Relaxed surfaces of La5CTe4 (I4/m)

Miller indices refer to the conventional cell with roughly a = 10.1 Å, c = 6.2 Å. A slab's termination, or an adsorbate's site, needn't be the most stable one. Unless it was free, the lattice is the bulk crystal's, which may come from another functional.

A (001) slab with N added as an adsorbate (3 C, 15 La, 1 N and 12 Te atoms), relaxed in RPBE with the first 20 atoms held:
31
Lattice="10.0671 0 0 0 10.0671 0 0 0 22.0539" pbc="T T F"
Te 6.99 0.933 6.365
Te 0.933 3.077 6.365
Te 9.135 6.99 6.365
Te 3.077 9.135 6.365
La 4.131 2.49 6.726
La 7.577 4.131 6.726
La 2.49 5.936 6.726
La 5.936 7.577 6.726
C 5.034 5.034 6.974
La 0 0 7.101
C 0 0 9.777
La 7.545 0.9 9.777
Te 4.153 1.94 9.777
La 0.9 2.522 9.777
Te 8.127 4.153 9.777
La 5.034 5.034 9.777
Te 1.94 5.914 9.777
La 9.167 7.545 9.777
Te 5.914 8.127 9.777
La 2.522 9.167 9.777
C 5.037 5.034 12.212
La 10.064 0 12.456
La 4.171 2.557 12.876
La 7.513 4.17 12.873
La 2.557 5.893 12.878
La 5.893 7.512 12.876
Te 6.984 0.934 13.157
Te 0.932 3.079 13.159
Te 9.129 6.987 13.156
Te 3.076 9.131 13.158
N 5.022 5.033 13.569

A (001) slab with N added as an adsorbate (3 C, 15 La, 1 N and 12 Te atoms), relaxed in RPBE with the first 20 atoms held:
31
Lattice="10.0671 0 0 0 10.0671 0 0 0 22.0539" pbc="T T F"
Te 6.99 0.933 6.365
Te 0.933 3.077 6.365
Te 9.135 6.99 6.365
Te 3.077 9.135 6.365
La 4.131 2.49 6.726
La 7.577 4.131 6.726
La 2.49 5.936 6.726
La 5.936 7.577 6.726
C 5.034 5.034 6.974
La 0 0 7.101
C 0 0 9.777
La 7.545 0.9 9.777
Te 4.153 1.94 9.777
La 0.9 2.522 9.777
Te 8.127 4.153 9.777
La 5.034 5.034 9.777
Te 1.94 5.914 9.777
La 9.167 7.545 9.777
Te 5.914 8.127 9.777
La 2.522 9.167 9.777
C 5.236 5.716 12.132
La 10.036 9.847 12.481
La 5.983 7.834 12.791
Te 7.08 0.893 13.067
Te 0.857 2.79 13.056
Te 8.988 6.823 13.137
La 3.881 1.613 13.189
La 6.658 4.164 13.24
La 3.132 5.22 13.172
Te 2.856 8.588 13.341
N 4.545 3.548 13.926

A (001) slab (3 C, 15 La and 12 Te atoms), relaxed in RPBE with the first 20 atoms held:
30
Lattice="10.0671 0 0 0 10.0671 0 0 0 22.0539" pbc="T T F"
Te 6.99 0.933 6.365
Te 0.933 3.077 6.365
Te 9.135 6.99 6.365
Te 3.077 9.135 6.365
La 4.131 2.49 6.726
La 7.577 4.131 6.726
La 2.49 5.936 6.726
La 5.936 7.577 6.726
C 5.034 5.034 6.974
La 0 0 7.101
C 0 0 9.777
La 7.545 0.9 9.777
Te 4.153 1.94 9.777
La 0.9 2.522 9.777
Te 8.127 4.153 9.777
La 5.034 5.034 9.777
Te 1.94 5.914 9.777
La 9.167 7.545 9.777
Te 5.914 8.127 9.777
La 2.522 9.167 9.777
La 10.066 0.001 12.451
C 5.037 5.048 12.589
La 4.128 2.485 12.824
La 7.578 4.129 12.829
La 2.489 5.935 12.829
La 5.929 7.564 12.83
Te 6.989 0.934 13.189
Te 0.932 3.078 13.188
Te 9.132 6.989 13.188
Te 3.073 9.132 13.191
